Relaxed structures from a DFT study of MoHO2Cl adsorbed on Mo(110)

They can include metastable forms and reference structures, such as a clean host or a free molecule. Learned potentials proposed many of the starting structures, and made any amorphous part.

A slab (ClHMo65O2), relaxed in rev-vdW-DF2 with the first 32 atoms held:
69
Lattice="10.9074 0 0 -3.6358 10.2836 0 0 0 22.5" pbc="T T F"
Mo 0 0 6
Mo 2.727 0 6
Mo 5.454 0 6
Mo 8.181 0 6
Mo -0.909 2.571 6
Mo 1.818 2.571 6
Mo 4.545 2.571 6
Mo 7.272 2.571 6
Mo -1.818 5.142 6
Mo 0.909 5.142 6
Mo 3.636 5.142 6
Mo 6.363 5.142 6
Mo -2.727 7.713 6
Mo 0 7.713 6
Mo 2.727 7.713 6
Mo 5.454 7.713 6
Mo 0.909 1.285 8.226
Mo 3.636 1.285 8.226
Mo 6.363 1.285 8.226
Mo 9.089 1.285 8.226
Mo 0 3.856 8.226
Mo 2.727 3.856 8.226
Mo 5.454 3.856 8.226
Mo 8.181 3.856 8.226
Mo -0.909 6.427 8.226
Mo 1.818 6.427 8.226
Mo 4.545 6.427 8.226
Mo 7.272 6.427 8.226
Mo -1.818 8.998 8.226
Mo 0.909 8.998 8.226
Mo 3.636 8.998 8.226
Mo 6.363 8.998 8.226
Mo 5.425 0.001 10.449
Mo 0.931 5.19 10.415
Mo 0.008 7.732 10.45
Mo 4.518 10.262 10.442
Mo 2.71 0.011 10.467
Mo 10.905 0.004 10.484
Mo 7.264 2.536 10.468
Mo 1.809 2.584 10.475
Mo 4.545 2.561 10.464
Mo 9.983 2.568 10.473
Mo -1.795 5.145 10.462
Mo 3.652 5.144 10.458
Mo 6.376 5.142 10.471
Mo -2.71 7.701 10.466
Mo 2.73 7.72 10.466
Mo 5.476 7.702 10.475
Mo 9.062 1.205 12.648
Mo 3.634 1.292 12.603
Mo 2.777 3.856 12.621
Mo 5.346 3.901 12.588
Mo 0.134 3.955 12.619
Mo -0.909 6.437 12.635
Mo 1.82 6.45 12.569
Mo 4.552 6.431 12.623
Mo 6.39 8.937 12.604
Mo -1.811 8.988 12.59
Mo 0.91 9.024 12.604
Mo 3.621 9.003 12.558
Mo 0.887 1.223 12.74
Mo 6.359 1.32 12.699
Mo 8.127 3.832 12.678
Mo 7.22 6.408 12.661
O 7.768 2.151 14.013
O 10.435 1.058 14.271
Mo 9.806 2.94 14.425
H 0.504 3.889 14.507
Cl 8.614 5.435 14.702

A slab (ClHMo65O2), relaxed in rev-vdW-DF2 with the first 32 atoms held:
69
Lattice="10.9074 0 0 -3.6358 10.2836 0 0 0 22.5" pbc="T T F"
Mo 0 0 6
Mo 2.727 0 6
Mo 5.454 0 6
Mo 8.181 0 6
Mo -0.909 2.571 6
Mo 1.818 2.571 6
Mo 4.545 2.571 6
Mo 7.272 2.571 6
Mo -1.818 5.142 6
Mo 0.909 5.142 6
Mo 3.636 5.142 6
Mo 6.363 5.142 6
Mo -2.727 7.713 6
Mo 0 7.713 6
Mo 2.727 7.713 6
Mo 5.454 7.713 6
Mo 0.909 1.285 8.226
Mo 3.636 1.285 8.226
Mo 6.363 1.285 8.226
Mo 9.089 1.285 8.226
Mo 0 3.856 8.226
Mo 2.727 3.856 8.226
Mo 5.454 3.856 8.226
Mo 8.181 3.856 8.226
Mo -0.909 6.427 8.226
Mo 1.818 6.427 8.226
Mo 4.545 6.427 8.226
Mo 7.272 6.427 8.226
Mo -1.818 8.998 8.226
Mo 0.909 8.998 8.226
Mo 3.636 8.998 8.226
Mo 6.363 8.998 8.226
Mo 5.451 0.015 10.441
Mo 8.214 0.027 10.433
Mo 4.547 2.569 10.45
Mo 0.876 5.118 10.443
Mo 3.639 5.128 10.448
Mo 9.068 5.147 10.45
Mo -0.909 2.572 10.47
Mo 1.823 2.56 10.468
Mo 7.266 2.584 10.465
Mo 6.346 5.151 10.475
Mo -2.726 7.713 10.481
Mo 0.003 7.697 10.495
Mo 2.722 7.713 10.466
Mo 5.455 7.73 10.483
Mo -3.615 10.28 10.452
Mo -0.892 10.275 10.477
Mo 3.647 1.232 12.605
Mo 0.896 1.267 12.618
Mo 6.334 1.302 12.603
Mo 9.095 1.29 12.563
Mo -0.015 3.848 12.564
Mo 2.756 3.833 12.593
Mo 5.452 3.9 12.61
Mo 8.194 3.881 12.619
Mo 1.824 6.311 12.594
Mo 7.408 6.386 12.611
Mo -1.959 9.045 12.609
Mo 3.597 9.118 12.585
Mo 4.588 6.433 12.723
Mo -0.892 6.48 12.731
Mo 6.329 8.944 12.72
Mo 0.904 8.981 12.728
H 3.123 5.955 14.033
O 0.598 7.31 13.986
O 4.81 8.152 13.998
Mo 2.714 7.787 14.468
Cl 2.337 8.654 16.568

A slab (ClHMo65O2), relaxed in rev-vdW-DF2 with the first 32 atoms held:
69
Lattice="10.9074 0 0 -3.6358 10.2836 0 0 0 22.5" pbc="T T F"
Mo 0 0 6
Mo 2.727 0 6
Mo 5.454 0 6
Mo 8.181 0 6
Mo -0.909 2.571 6
Mo 1.818 2.571 6
Mo 4.545 2.571 6
Mo 7.272 2.571 6
Mo -1.818 5.142 6
Mo 0.909 5.142 6
Mo 3.636 5.142 6
Mo 6.363 5.142 6
Mo -2.727 7.713 6
Mo 0 7.713 6
Mo 2.727 7.713 6
Mo 5.454 7.713 6
Mo 0.909 1.285 8.226
Mo 3.636 1.285 8.226
Mo 6.363 1.285 8.226
Mo 9.089 1.285 8.226
Mo 0 3.856 8.226
Mo 2.727 3.856 8.226
Mo 5.454 3.856 8.226
Mo 8.181 3.856 8.226
Mo -0.909 6.427 8.226
Mo 1.818 6.427 8.226
Mo 4.545 6.427 8.226
Mo 7.272 6.427 8.226
Mo -1.818 8.998 8.226
Mo 0.909 8.998 8.226
Mo 3.636 8.998 8.226
Mo 6.363 8.998 8.226
Mo -0.904 2.591 10.439
Mo 1.84 2.611 10.428
Mo 4.566 2.565 10.444
Mo 5.421 7.691 10.436
Mo 8.179 7.701 10.449
Mo 2.717 0.019 10.491
Mo 5.452 -0.001 10.481
Mo 10.904 0.001 10.467
Mo 7.287 2.561 10.469
Mo -1.803 5.135 10.455
Mo 3.639 5.144 10.468
Mo 6.371 5.132 10.47
Mo 0.906 5.166 10.456
Mo -0.021 7.724 10.478
Mo 2.707 7.719 10.454
Mo 4.555 10.268 10.503
Mo 2.752 3.871 12.541
Mo 6.22 1.324 12.607
Mo 0.92 1.408 12.561
Mo 5.441 3.837 12.627
Mo 8.156 3.79 12.586
Mo 1.828 6.446 12.623
Mo 4.532 6.421 12.567
Mo 7.301 6.4 12.597
Mo -0.91 6.453 12.602
Mo 1.04 8.95 12.607
Mo 6.354 8.85 12.629
Mo 3.626 1.239 12.719
Mo 9.068 1.238 12.691
Mo -0.06 3.842 12.672
Mo -1.79 9.003 12.737
Mo 3.651 9.036 12.738
O 2.14 0.43 14
O 5.154 9.897 14.019
H 7.584 8.46 14.105
Mo 0.026 0.045 14.388
Cl -0.102 2.57 14.971

A slab (ClHMo65O2), relaxed in rev-vdW-DF2 with the first 32 atoms held:
69
Lattice="10.9074 0 0 -3.6358 10.2836 0 0 0 22.5" pbc="T T F"
Mo 0 0 6
Mo 2.727 0 6
Mo 5.454 0 6
Mo 8.181 0 6
Mo -0.909 2.571 6
Mo 1.818 2.571 6
Mo 4.545 2.571 6
Mo 7.272 2.571 6
Mo -1.818 5.142 6
Mo 0.909 5.142 6
Mo 3.636 5.142 6
Mo 6.363 5.142 6
Mo -2.727 7.713 6
Mo 0 7.713 6
Mo 2.727 7.713 6
Mo 5.454 7.713 6
Mo 0.909 1.285 8.226
Mo 3.636 1.285 8.226
Mo 6.363 1.285 8.226
Mo 9.089 1.285 8.226
Mo 0 3.856 8.226
Mo 2.727 3.856 8.226
Mo 5.454 3.856 8.226
Mo 8.181 3.856 8.226
Mo -0.909 6.427 8.226
Mo 1.818 6.427 8.226
Mo 4.545 6.427 8.226
Mo 7.272 6.427 8.226
Mo -1.818 8.998 8.226
Mo 0.909 8.998 8.226
Mo 3.636 8.998 8.226
Mo 6.363 8.998 8.226
Mo 0.937 5.175 10.419
Mo 5.452 7.691 10.448
Mo 4.532 10.249 10.437
Mo 2.707 0.009 10.481
Mo 5.441 0.002 10.46
Mo 10.888 0.001 10.467
Mo 1.831 2.59 10.461
Mo 4.543 2.576 10.463
Mo 7.278 2.551 10.468
Mo 10.001 2.559 10.484
Mo 3.667 5.135 10.451
Mo 6.378 5.127 10.48
Mo -1.808 5.156 10.47
Mo -0.02 7.737 10.454
Mo 2.726 7.714 10.466
Mo 8.174 7.717 10.468
Mo 0.086 3.959 12.544
Mo 1.834 6.439 12.537
Mo 3.703 1.225 12.585
Mo 6.342 1.293 12.624
Mo 5.435 3.865 12.601
Mo 4.533 6.408 12.626
Mo 7.186 6.495 12.589
Mo -1.763 8.959 12.599
Mo 0.899 8.98 12.631
Mo 3.621 8.981 12.567
Mo 8.986 1.196 12.661
Mo 0.885 1.336 12.735
Mo 2.738 3.805 12.7
Mo 8.201 3.87 12.741
Mo -0.965 6.42 12.689
Mo 6.387 9.005 12.652
O 1.27 3.021 14.025
O -1.223 4.74 14.013
H 8.125 2.252 14.116
Mo -0.887 2.683 14.403
Cl 10.591 0.277 14.835

A slab (ClHMo65O2), relaxed in rev-vdW-DF2 with the first 32 atoms held:
69
Lattice="10.9074 0 0 -3.6358 10.2836 0 0 0 22.5" pbc="T T F"
Mo 0 0 6
Mo 2.727 0 6
Mo 5.454 0 6
Mo 8.181 0 6
Mo -0.909 2.571 6
Mo 1.818 2.571 6
Mo 4.545 2.571 6
Mo 7.272 2.571 6
Mo -1.818 5.142 6
Mo 0.909 5.142 6
Mo 3.636 5.142 6
Mo 6.363 5.142 6
Mo -2.727 7.713 6
Mo 0 7.713 6
Mo 2.727 7.713 6
Mo 5.454 7.713 6
Mo 0.909 1.285 8.226
Mo 3.636 1.285 8.226
Mo 6.363 1.285 8.226
Mo 9.089 1.285 8.226
Mo 0 3.856 8.226
Mo 2.727 3.856 8.226
Mo 5.454 3.856 8.226
Mo 8.181 3.856 8.226
Mo -0.909 6.427 8.226
Mo 1.818 6.427 8.226
Mo 4.545 6.427 8.226
Mo 7.272 6.427 8.226
Mo -1.818 8.998 8.226
Mo 0.909 8.998 8.226
Mo 3.636 8.998 8.226
Mo 6.363 8.998 8.226
Mo -0.902 2.597 10.449
Mo 1.822 2.57 10.433
Mo 4.528 2.587 10.431
Mo 1.805 10.23 10.425
Mo 8.165 0.001 10.481
Mo 7.309 2.596 10.457
Mo 0.915 5.148 10.482
Mo 3.647 5.147 10.457
Mo 6.37 5.146 10.473
Mo 9.082 5.157 10.473
Mo -0.017 7.702 10.467
Mo 2.718 7.703 10.472
Mo 5.441 7.728 10.497
Mo 8.179 7.708 10.454
Mo -0.911 10.271 10.459
Mo 7.267 10.275 10.475
Mo 6.22 1.343 12.546
Mo 0.954 1.292 12.597
Mo 3.541 1.313 12.584
Mo 2.733 3.846 12.612
Mo 0.04 3.862 12.563
Mo -0.939 6.427 12.599
Mo 1.837 6.439 12.579
Mo 4.543 6.404 12.617
Mo 7.27 6.399 12.612
Mo -1.818 8.979 12.614
Mo 0.914 9.03 12.64
Mo 9.247 1.3 12.695
Mo 8.16 3.815 12.727
Mo 5.396 3.876 12.652
Mo 3.657 8.985 12.75
Mo 6.437 8.96 12.662
O 5.199 9.888 14.037
H 5.746 2.35 14.111
O 8.692 2.57 14.298
Mo 7.405 1.056 14.49
Cl 2.34 9.216 14.934
